Relaxed crystal structures

Pt2Sc2O7 (Fd-3m), relaxed in r2SCAN:
{"group": "Fd-3m", "origin": 2, "cell": {"a": 9.86}, "sites": [["Pt", "16c", 0, 0, 0], ["Sc", "16d", 0.5, 0.5, 0.5], ["O", "8b", 0.375, 0.375, 0.375], ["O", "48f", 0.3486, 0.125, 0.125]]}

FePt15Sc16O56 (C2/m), relaxed in r2SCAN:
{"group": "C2/m", "cell": {"a": 13.996, "b": 13.868, "c": 9.848, "beta": 90.1}, "sites": [["Fe", "2a", 0, 0, 0], ["Pt", "2b", 0, 0.5, 0], ["Pt", "4f", 0.25, 0.25, 0.5], ["Pt", "4h", 0, 0.2486, 0.5], ["Pt", "4i", 0.2522, 0, 0.9999], ["Pt", "8j", 0.1243, 0.3742, 0.7504], ["Pt", "8j", 0.1263, 0.1234, 0.7504], ["Sc", "2c", 0, 0, 0.5], ["Sc", "2d", 0, 0.5, 0.5], ["Sc", "4e", 0.25, 0.25, 0], ["Sc", "4g", 0, 0.2478, 0], ["Sc", "4i", 0.251, 0, 0.4991], ["Sc", "8j", 0.1241, 0.374, 0.2506], ["Sc", "8j", 0.1255, 0.1215, 0.246], ["O", "4i", 0.1252, 0, 0.3756], ["O", "4i", 0.1278, 0, 0.0966], ["O", "4i", 0.1276, 0, 0.6491], ["O", "4i", 0.3753, 0, 0.6241], ["O", "4i", 0.3759, 0, 0.3478], ["O", "4i", 0.3763, 0, 0.8995], ["O", "8j", 0.0132, 0.1368, 0.6271], ["O", "8j", 0.013, 0.3609, 0.6251], ["O", "8j", 0.0132, 0.3872, 0.8755], ["O", "8j", 0.0178, 0.1032, 0.8781], ["O", "8j", 0.1237, 0.2476, 0.1246], ["O", "8j", 0.1238, 0.2486, 0.8498], ["O", "8j", 0.1249, 0.2491, 0.4021], ["O", "8j", 0.2351, 0.3873, 0.8759], ["O", "8j", 0.2362, 0.362, 0.6257], ["O", "8j", 0.237, 0.139, 0.6257], ["O", "8j", 0.2385, 0.1122, 0.8745]]}

FePt15Sc16O56 (R-3m), relaxed in r2SCAN:
{"group": "R-3m", "cell": {"a": 13.889, "c": 17.11}, "sites": [["Fe", "3a", 0, 0, 0], ["Pt", "9e", 0.5, 0, 0], ["Pt", "18g", 0.2508, 0, 0.5], ["Pt", "18h", 0.0825, 0.9175, 0.1671], ["Sc", "3b", 0, 0, 0.5], ["Sc", "9d", 0.5, 0, 0.5], ["Sc", "18f", 0.2465, 0, 0], ["Sc", "18h", 0.0837, 0.9163, 0.6659], ["O", "6c", 0, 0, 0.3755], ["O", "18h", 0.0694, 0.9306, 0.052], ["O", "18h", 0.0747, 0.9253, 0.7987], ["O", "18h", 0.0923, 0.9077, 0.283], ["O", "18h", 0.0925, 0.9075, 0.5327], ["O", "18h", 0.1657, 0.8343, 0.959], ["O", "36i", 0.0171, 0.2575, 0.133], ["O", "36i", 0.0173, 0.2592, 0.384]]}

Pt15Sc16WO56 (R-3m), relaxed in r2SCAN:
{"group": "R-3m", "cell": {"a": 13.918, "c": 17.209}, "sites": [["Pt", "9d", 0.5, 0, 0.5], ["Pt", "18f", 0.2509, 0, 0], ["Pt", "18h", 0.0832, 0.9168, 0.6691], ["Sc", "3a", 0, 0, 0], ["Sc", "9e", 0.5, 0, 0], ["Sc", "18g", 0.2522, 0, 0.5], ["Sc", "18h", 0.0831, 0.9169, 0.1659], ["W", "3b", 0, 0, 0.5], ["O", "6c", 0, 0, 0.1237], ["O", "18h", 0.0712, 0.9288, 0.5539], ["O", "18h", 0.075, 0.925, 0.2976], ["O", "18h", 0.0915, 0.9085, 0.7856], ["O", "18h", 0.0925, 0.9075, 0.033], ["O", "18h", 0.1657, 0.8343, 0.4593], ["O", "36i", 0.017, 0.2579, 0.6336], ["O", "36i", 0.018, 0.2607, 0.8846]]}

Pt15Sc16VO56 (R-3m), relaxed in r2SCAN:
{"group": "R-3m", "cell": {"a": 13.897, "c": 17.142}, "sites": [["Pt", "9d", 0.5, 0, 0.5], ["Pt", "18f", 0.2507, 0, 0], ["Pt", "18h", 0.0829, 0.9171, 0.668], ["Sc", "3a", 0, 0, 0], ["Sc", "9e", 0.5, 0, 0], ["Sc", "18g", 0.2471, 0, 0.5], ["Sc", "18h", 0.0836, 0.9164, 0.1657], ["V", "3b", 0, 0, 0.5], ["O", "6c", 0, 0, 0.1244], ["O", "18h", 0.0703, 0.9297, 0.5532], ["O", "18h", 0.0748, 0.9252, 0.2984], ["O", "18h", 0.0924, 0.9076, 0.0327], ["O", "18h", 0.0921, 0.9079, 0.7837], ["O", "18h", 0.1656, 0.8344, 0.4589], ["O", "36i", 0.0171, 0.2577, 0.6336], ["O", "36i", 0.0174, 0.2595, 0.8841]]}

Pt15Sc16SbO56 (R-3m), relaxed in r2SCAN:
{"group": "R-3m", "cell": {"a": 13.95, "c": 17.178}, "sites": [["Pt", "9d", 0.5, 0, 0.5], ["Pt", "18f", 0.2505, 0, 0], ["Pt", "18h", 0.0831, 0.9169, 0.6693], ["Sc", "3a", 0, 0, 0], ["Sc", "9e", 0.5, 0, 0], ["Sc", "18g", 0.2534, 0, 0.5], ["Sc", "18h", 0.0835, 0.9165, 0.1653], ["Sb", "3b", 0, 0, 0.5], ["O", "6c", 0, 0, 0.1245], ["O", "18h", 0.0719, 0.9281, 0.5539], ["O", "18h", 0.075, 0.925, 0.2975], ["O", "18h", 0.0923, 0.9077, 0.0328], ["O", "18h", 0.0921, 0.9079, 0.7841], ["O", "18h", 0.1658, 0.8342, 0.4592], ["O", "36i", 0.0172, 0.2578, 0.6341], ["O", "36i", 0.0173, 0.2595, 0.884]]}

Pt15Sc16RuO56 (R-3m), relaxed in r2SCAN:
{"group": "R-3m", "cell": {"a": 13.925, "c": 17.12}, "sites": [["Pt", "9d", 0.5, 0, 0.5], ["Pt", "18f", 0.2503, 0, 0], ["Pt", "18h", 0.0832, 0.9168, 0.6675], ["Sc", "3a", 0, 0, 0], ["Sc", "9e", 0.5, 0, 0], ["Sc", "18g", 0.2494, 0, 0.5], ["Sc", "18h", 0.0834, 0.9166, 0.1663], ["Ru", "3b", 0, 0, 0.5], ["O", "6c", 0, 0, 0.1246], ["O", "18h", 0.0729, 0.9271, 0.5522], ["O", "18h", 0.0747, 0.9253, 0.2995], ["O", "18h", 0.0923, 0.9077, 0.0329], ["O", "18h", 0.092, 0.908, 0.7836], ["O", "18h", 0.1662, 0.8338, 0.4586], ["O", "36i", 0.0174, 0.2584, 0.6338], ["O", "36i", 0.0176, 0.2593, 0.884]]}

MnPt15Sc16O56 (R-3m), relaxed in r2SCAN:
{"group": "R-3m", "cell": {"a": 13.893, "c": 17.122}, "sites": [["Mn", "3a", 0, 0, 0], ["Pt", "9e", 0.5, 0, 0], ["Pt", "18g", 0.2508, 0, 0.5], ["Pt", "18h", 0.0827, 0.9173, 0.1676], ["Sc", "3b", 0, 0, 0.5], ["Sc", "9d", 0.5, 0, 0.5], ["Sc", "18f", 0.2463, 0, 0], ["Sc", "18h", 0.0837, 0.9163, 0.6657], ["O", "6c", 0, 0, 0.3755], ["O", "18h", 0.0699, 0.9301, 0.0523], ["O", "18h", 0.0748, 0.9252, 0.7985], ["O", "18h", 0.0923, 0.9077, 0.2831], ["O", "18h", 0.0924, 0.9076, 0.5327], ["O", "18h", 0.1657, 0.8343, 0.959], ["O", "36i", 0.0171, 0.2576, 0.1333], ["O", "36i", 0.0173, 0.2592, 0.384]]}

Pt15Sc16GeO56 (R-3m), relaxed in r2SCAN:
{"group": "R-3m", "cell": {"a": 13.891, "c": 17.136}, "sites": [["Pt", "9d", 0.5, 0, 0.5], ["Pt", "18f", 0.2509, 0, 0], ["Pt", "18h", 0.0827, 0.9173, 0.668], ["Sc", "3a", 0, 0, 0], ["Sc", "9e", 0.5, 0, 0], ["Sc", "18g", 0.2467, 0, 0.5], ["Sc", "18h", 0.0837, 0.9163, 0.1656], ["Ge", "3b", 0, 0, 0.5], ["O", "6c", 0, 0, 0.1243], ["O", "18h", 0.0693, 0.9307, 0.5527], ["O", "18h", 0.0749, 0.9251, 0.2982], ["O", "18h", 0.0925, 0.9075, 0.0326], ["O", "18h", 0.0922, 0.9078, 0.7834], ["O", "18h", 0.1656, 0.8344, 0.4591], ["O", "36i", 0.0172, 0.2575, 0.6334], ["O", "36i", 0.0173, 0.2594, 0.8841]]}
